Relaxed surfaces of PtGaSi (F-43m)

Miller indices refer to the conventional cell with roughly a = 5.8 Å. A slab's termination, or an adsorbate's site, needn't be the most stable one. Unless it was free, the lattice is the bulk crystal's, which may come from another functional.

A (111) slab (3 Ga, 3 Pt and 3 Si atoms), relaxed in RPBE with the first 3 atoms held:
9
Lattice="4.2027 0 0 -2.1013 3.6396 0 0 0 22.7987" pbc="T T F"
Ga 0 0 10.541
Pt 0 2.426 11.399
Si 2.101 1.213 12.257
Ga 2.101 1.213 7.097
Pt 0 0 7.983
Si 0 2.426 8.78
Ga 0 2.426 13.99
Pt 2.101 1.213 14.848
Si 0 0 15.515

A (111) slab with H added as an adsorbate (9 Ga, 1 H, 9 Pt and 9 Si atoms), relaxed in RPBE with the first 18 atoms held:
28
Lattice="0 7.2792 0 -6.304 3.6396 0 0 0 22.7987" pbc="T T F"
Ga -2.101 1.213 5.847
Ga -4.203 4.853 5.847
Ga 0 4.853 5.847
Pt 0 0 6.733
Pt -2.101 3.64 6.733
Pt -4.203 7.279 6.733
Si -4.203 2.426 7.53
Si 0 2.426 7.53
Si -2.101 6.066 7.53
Ga 0 0 9.291
Ga -2.101 3.64 9.291
Ga -4.203 7.279 9.291
Pt -4.203 2.426 10.149
Pt 0 2.426 10.149
Pt -2.101 6.066 10.149
Si -2.101 1.213 11.007
Si -4.203 4.853 11.007
Si 0 4.853 11.007
Ga -4.228 2.441 12.756
Ga 0 2.397 12.756
Ga -2.077 6.08 12.756
Pt -2.122 1.225 13.563
Pt 0 4.828 13.563
Pt -4.182 4.865 13.564
Si 0 0 14.249
Si -2.102 3.64 14.208
Si -4.203 7.279 14.208
H -0.001 7.279 15.754

A (111) slab with H added as an adsorbate (9 Ga, 1 H, 9 Pt and 9 Si atoms), relaxed in RPBE with the first 18 atoms held:
28
Lattice="0 7.2792 0 -6.304 3.6396 0 0 0 22.7987" pbc="T T F"
Si 0 0 6.034
Si -2.101 3.64 6.034
Si -4.203 7.279 6.034
Pt -2.101 1.213 6.701
Pt -4.203 4.853 6.701
Pt 0 4.853 6.701
Ga -4.203 2.426 7.559
Ga 0 2.426 7.559
Ga -2.101 6.066 7.559
Si -2.101 1.213 9.291
Si -4.203 4.853 9.291
Si 0 4.853 9.291
Pt -4.203 2.426 10.149
Pt 0 2.426 10.149
Pt -2.101 6.066 10.149
Ga 0 0 11.007
Ga -2.101 3.64 11.007
Ga -4.203 7.279 11.007
Si -0.021 2.407 12.74
Si -2.075 6.082 12.717
Si -4.23 9.698 12.74
Pt -2.143 3.634 13.566
Pt -4.228 7.247 13.567
Pt -0.035 7.26 13.678
Ga -0.022 4.796 14.363
Ga -2.162 8.503 14.362
Ga -4.112 4.905 14.534
H -5.661 4.01 15.2

A (111) slab with CO added as an adsorbate (1 C, 9 Ga, 1 O, 9 Pt and 9 Si atoms), relaxed in RPBE with the first 18 atoms held:
29
Lattice="0 7.2792 0 -6.304 3.6396 0 0 0 22.7987" pbc="T T F"
Ga -2.101 1.213 5.847
Ga -4.203 4.853 5.847
Ga 0 4.853 5.847
Pt 0 0 6.733
Pt -2.101 3.64 6.733
Pt -4.203 7.279 6.733
Si -4.203 2.426 7.53
Si 0 2.426 7.53
Si -2.101 6.066 7.53
Ga 0 0 9.291
Ga -2.101 3.64 9.291
Ga -4.203 7.279 9.291
Pt -4.203 2.426 10.149
Pt 0 2.426 10.149
Pt -2.101 6.066 10.149
Si -2.101 1.213 11.007
Si -4.203 4.853 11.007
Si 0 4.853 11.007
Ga -4.179 2.413 12.735
Ga -6.302 6.09 12.735
Ga -2.12 6.053 12.735
Pt -2.095 1.21 13.614
Pt -4.204 4.85 13.613
Pt -6.301 8.496 13.613
Si -6.3 3.639 14.207
Si -2.098 3.639 14.237
Si -4.2 7.278 14.238
C -6.283 3.638 16.061
O -6.275 3.638 17.22

A (111) slab with CO added as an adsorbate (1 C, 9 Ga, 1 O, 9 Pt and 9 Si atoms), relaxed in RPBE with the first 18 atoms held:
29
Lattice="0 7.2792 0 -6.304 3.6396 0 0 0 22.7987" pbc="T T F"
Ga -2.101 1.213 5.847
Ga -4.203 4.853 5.847
Ga 0 4.853 5.847
Pt 0 0 6.733
Pt -2.101 3.64 6.733
Pt -4.203 7.279 6.733
Si -4.203 2.426 7.53
Si 0 2.426 7.53
Si -2.101 6.066 7.53
Ga 0 0 9.291
Ga -2.101 3.64 9.291
Ga -4.203 7.279 9.291
Pt -4.203 2.426 10.149
Pt 0 2.426 10.149
Pt -2.101 6.066 10.149
Si -2.101 1.213 11.007
Si -4.203 4.853 11.007
Si 0 4.853 11.007
Ga -4.107 2.387 12.747
Ga -0.099 2.386 12.748
Ga -2.102 6.196 12.71
Pt -4.214 4.859 13.564
Pt -6.294 8.499 13.566
Pt -2.103 8.472 13.948
Si -2.102 3.797 14.258
Si -4.258 7.237 14.251
Si -6.252 10.877 14.253
C -2.12 2.494 15.673
O -2.143 2.248 16.83
